Relaxed surfaces of CsReW2Te3 (P21/m)

Miller indices refer to the conventional cell with roughly a = 10.2 Å, b = 4.5 Å, c = 10.2 Å, beta = 120.0°. A slab's termination, or an adsorbate's site, needn't be the most stable one. Unless it was free, the lattice is the bulk crystal's, which may come from another functional.

A (100) slab (4 Cs, 4 Re, 12 Te and 8 W atoms), relaxed in r2SCAN+rVV10:
28
Lattice="4.4855 0 0 0 10.2633 0 0 0 31.1962" pbc="T T F"
Te 3.364 1.272 8.183
Cs 3.364 5.115 8.381
Te 1.121 8.228 8.609
W 1.121 0.594 9.808
W 3.364 9.313 10.003
Te 1.121 3.321 10.78
Re 3.364 1.563 10.982
Re 1.121 8.688 11.4
Te 3.364 6.935 11.636
W 1.121 0.934 12.388
W 3.364 9.66 12.588
Te 3.364 2.039 13.769
Cs 1.121 5.129 14.162
Te 1.121 8.95 14.206
Te 3.364 6.437 16.99
Cs 3.364 10.258 17.034
Te 1.121 3.086 17.427
W 1.121 5.727 18.608
W 3.364 4.19 18.808
Te 1.121 8.452 19.56
Re 3.364 6.7 19.796
Re 1.121 3.561 20.214
Te 3.364 1.803 20.417
W 1.121 6.074 21.193
W 3.364 4.531 21.388
Te 3.364 7.16 22.587
Cs 1.121 0.01 22.816
Te 1.121 3.852 23.013

A (10-1) slab (4 Cs, 4 Re, 12 Te and 8 W atoms), relaxed in r2SCAN+rVV10:
28
Lattice="4.4855 0 0 0 10.1676 0 0 0 31.375" pbc="T T F"
Te 1.121 6.351 8.191
Cs 1.121 0.064 8.415
Te 3.364 3.151 8.585
W 3.364 5.735 9.84
Re 1.121 4.208 10.002
Te 3.364 8.457 10.856
W 1.121 6.694 11.052
W 3.364 3.666 11.431
Te 1.121 1.912 11.654
Re 3.364 6.148 12.488
W 1.121 4.626 12.655
Te 1.121 7.226 13.89
Cs 3.364 0.14 14.216
Te 3.364 3.993 14.306
Te 1.121 1.401 17.069
Cs 1.121 5.254 17.159
Te 3.364 8.336 17.485
W 3.364 0.768 18.72
Re 1.121 9.414 18.887
Te 3.364 3.482 19.721
W 1.121 1.728 19.944
W 3.364 8.867 20.323
Te 1.121 7.105 20.519
Re 3.364 1.186 21.373
W 1.121 9.827 21.535
Te 1.121 2.243 22.79
Cs 3.364 5.33 22.96
Te 3.364 9.211 23.184

A (001) slab (4 Cs, 4 Re, 12 Te and 8 W atoms), relaxed in r2SCAN+rVV10:
28
Lattice="4.4855 0 0 0 10.1603 0 0 0 31.3865" pbc="T T F"
Te 1.121 1.292 8.177
Cs 1.121 5.137 8.418
Te 3.364 8.243 8.584
Re 3.364 0.622 9.811
W 1.121 9.267 10.03
Te 3.364 3.276 10.793
W 1.121 1.522 11.037
W 3.364 8.656 11.456
Te 1.121 6.905 11.726
W 3.364 0.904 12.469
Re 1.121 9.554 12.701
Te 1.121 1.947 13.899
Cs 3.364 5.034 14.229
Te 3.364 8.854 14.323
Te 1.121 6.29 17.063
Cs 1.121 10.11 17.157
Te 3.364 3.037 17.488
Re 3.364 5.591 18.685
W 1.121 4.08 18.917
Te 3.364 8.24 19.661
W 1.121 6.488 19.93
W 3.364 3.462 20.35
Te 1.121 1.708 20.594
W 3.364 5.877 21.357
Re 1.121 4.362 21.575
Te 1.121 6.902 22.802
Cs 3.364 10.007 22.968
Te 3.364 3.691 23.21

A (20-1) slab (6 Cs, 6 Re, 18 Te and 12 W atoms), relaxed in r2SCAN+rVV10:
42
Lattice="4.4855 0 0 0 17.7257 0 0 0 33.053" pbc="T T F"
Te 1.121 8.41 8.273
Te 3.364 11.502 9.483
W 3.364 8.676 9.981
Te 3.364 5.813 10.172
W 1.121 10.115 10.555
Re 1.121 7.435 10.879
Cs 3.364 14.718 11.54
Cs 1.121 3.108 11.562
Re 3.364 10.38 12.058
W 3.364 7.684 12.386
Te 1.121 12.011 12.745
W 1.121 9.133 12.961
Te 1.121 17.335 13.229
Te 1.121 6.284 13.459
Te 3.364 2.741 14.557
Te 3.364 9.407 14.705
W 3.364 17.609 15.006
Te 3.364 14.749 15.265
W 1.121 1.31 15.611
Re 1.121 16.382 15.931
Cs 3.364 6.022 16.524
Cs 1.121 11.924 16.529
Re 3.364 1.564 17.122
W 3.364 16.636 17.441
Te 1.121 3.197 17.788
W 1.121 0.337 18.047
Te 1.121 8.54 18.348
Te 1.121 15.206 18.496
Te 3.364 11.662 19.593
Te 3.364 0.611 19.824
W 3.364 8.813 20.092
Te 3.364 5.935 20.308
W 1.121 10.262 20.667
Re 1.121 7.567 20.995
Cs 1.121 3.229 21.513
Cs 3.364 14.839 21.491
Re 3.364 10.511 22.174
W 3.364 7.831 22.498
Te 1.121 12.133 22.881
W 1.121 9.27 23.072
Te 1.121 6.445 23.57
Te 3.364 9.536 24.78

A (101) slab (6 Cs, 6 Re, 18 Te and 12 W atoms), relaxed in r2SCAN+rVV10:
42
Lattice="4.4855 0 0 0 17.713 0 0 0 33.092" pbc="T T F"
Te 3.364 17.389 8.278
Te 1.121 2.671 9.471
W 1.121 17.575 9.999
Te 1.121 14.694 10.23
Re 3.364 1.276 10.56
W 3.364 16.32 10.914
Cs 1.121 5.816 11.588
Cs 3.364 11.912 11.56
W 1.121 1.441 12.069
Re 1.121 16.46 12.441
Te 3.364 3.077 12.75
W 3.364 0.179 12.992
Te 3.364 8.447 13.226
Te 3.364 15.052 13.505
Te 1.121 11.462 14.531
Te 1.121 0.363 14.749
W 1.121 8.62 15.019
Te 1.121 5.749 15.345
Re 3.364 10.046 15.582
W 3.364 7.402 15.982
Cs 3.364 2.885 16.547
Cs 1.121 14.71 16.545
W 1.121 10.192 17.11
Re 1.121 7.549 17.51
Te 3.364 11.845 17.747
W 3.364 8.974 18.073
Te 3.364 17.231 18.343
Te 3.364 6.132 18.561
Te 1.121 2.543 19.587
Te 1.121 9.147 19.866
W 1.121 17.415 20.1
Te 1.121 14.517 20.342
Re 3.364 1.134 20.651
W 3.364 16.153 21.023
Cs 1.121 5.682 21.532
Cs 3.364 11.778 21.504
W 1.121 1.274 22.178
Re 1.121 16.318 22.532
Te 3.364 2.9 22.862
W 3.364 0.019 23.093
Te 3.364 14.923 23.621
Te 1.121 0.205 24.814

A (10-2) slab (4 Cs, 4 Re, 12 Te and 8 W atoms), relaxed in r2SCAN+rVV10:
28
Lattice="4.4855 0 0 0 17.5467 0 0 0 28.1311" pbc="T T F"
Te 3.364 8.35 8.312
Te 1.121 11.325 9.53
Re 1.121 8.58 10.041
Te 1.121 5.782 10.247
W 3.364 9.967 10.645
W 3.364 7.387 10.983
Cs 3.364 3.061 11.555
Cs 1.121 14.51 11.555
W 1.121 10.186 12.182
W 1.121 7.582 12.53
Te 3.364 11.816 12.884
Re 3.364 8.989 13.156
Te 3.364 17.13 13.193
Te 3.364 6.203 13.636
Te 1.121 2.584 14.495
Te 1.121 9.203 14.938
Re 1.121 17.344 14.975
Te 1.121 14.517 15.247
W 3.364 1.204 15.601
W 3.364 16.147 15.949
Cs 1.121 5.726 16.576
Cs 3.364 11.822 16.576
W 1.121 1.399 17.148
W 1.121 16.365 17.486
Te 3.364 3.004 17.884
Re 3.364 0.207 18.09
Te 3.364 15.007 18.601
Te 1.121 0.436 19.819
